Relaxed surfaces of Sr2SmNbO6 (P21/c)

Miller indices refer to the conventional cell with roughly a = 5.9 Å, b = 6.0 Å, c = 10.2 Å, beta = 124.8°. A slab's termination, or an adsorbate's site, needn't be the most stable one. Unless it was free, the lattice is the bulk crystal's, which may come from another functional.

A (001) slab (6 Nb, 36 O, 6 Sm and 12 Sr atoms), relaxed in r2SCAN with the first 25 atoms held:
60
Lattice="5.8319 0 0 0 5.9579 0 0 0 38.911" pbc="T T F"
O 1.365 4.109 14.503
O 1.872 1.352 14.558
O 3.49 3.167 16.042
Sr 0.114 2.729 16.201
Sr 2.904 5.708 16.217
O 5.36 0.188 16.376
O 1.653 1.13 17.915
O 1.146 4.331 17.86
Nb 0.061 0 18.287
Sm 2.977 2.979 18.287
O 4.809 1.627 18.714
O 4.302 4.828 18.658
O 0.595 5.77 20.197
Sr 3.051 0.25 20.357
Sr 0.009 3.229 20.372
O 2.464 2.791 20.532
O 4.082 4.606 22.015
O 4.59 1.849 22.071
Sm 0.082 0 22.442
Nb 2.998 2.979 22.442
O 1.406 4.109 22.814
O 1.913 1.352 22.869
O 3.531 3.167 24.353
Sr 0.155 2.729 24.512
Sr 2.945 5.708 24.528
O 3.44 3.241 7.758
O 5.451 0.218 8.015
Sr 5.736 2.691 8.03
Sr 3.089 5.633 8.037
O 1.739 1.03 9.61
O 1.048 4.249 9.567
Sm 2.927 2.951 9.923
Nb 0.064 5.941 9.91
O 4.206 4.908 10.243
O 4.867 1.715 10.278
O 0.531 5.784 11.872
Sr 3.001 0.254 12.034
Sr 5.815 3.24 12.055
O 2.43 2.789 12.208
O 4.564 1.852 13.743
O 4.043 4.619 13.688
Sm 0.042 0.003 14.125
Nb 2.961 2.981 14.121
O 5.393 0.151 24.694
O 1.696 1.129 26.18
O 1.199 4.342 26.246
Sm 3.032 2.95 26.549
Nb 0.1 0.027 26.634
O 4.884 1.68 26.961
O 4.346 4.821 27.039
O 0.572 5.93 28.604
O 2.478 2.69 28.749
Sr 0.034 3.257 28.734
Sr 3.114 0.103 28.833
O 4.532 1.722 30.271
O 4.364 4.443 30.447
Nb 2.963 2.974 30.536
O 1.668 4.359 30.719
Sm 0.183 0.114 30.84
O 1.94 1.591 31.314
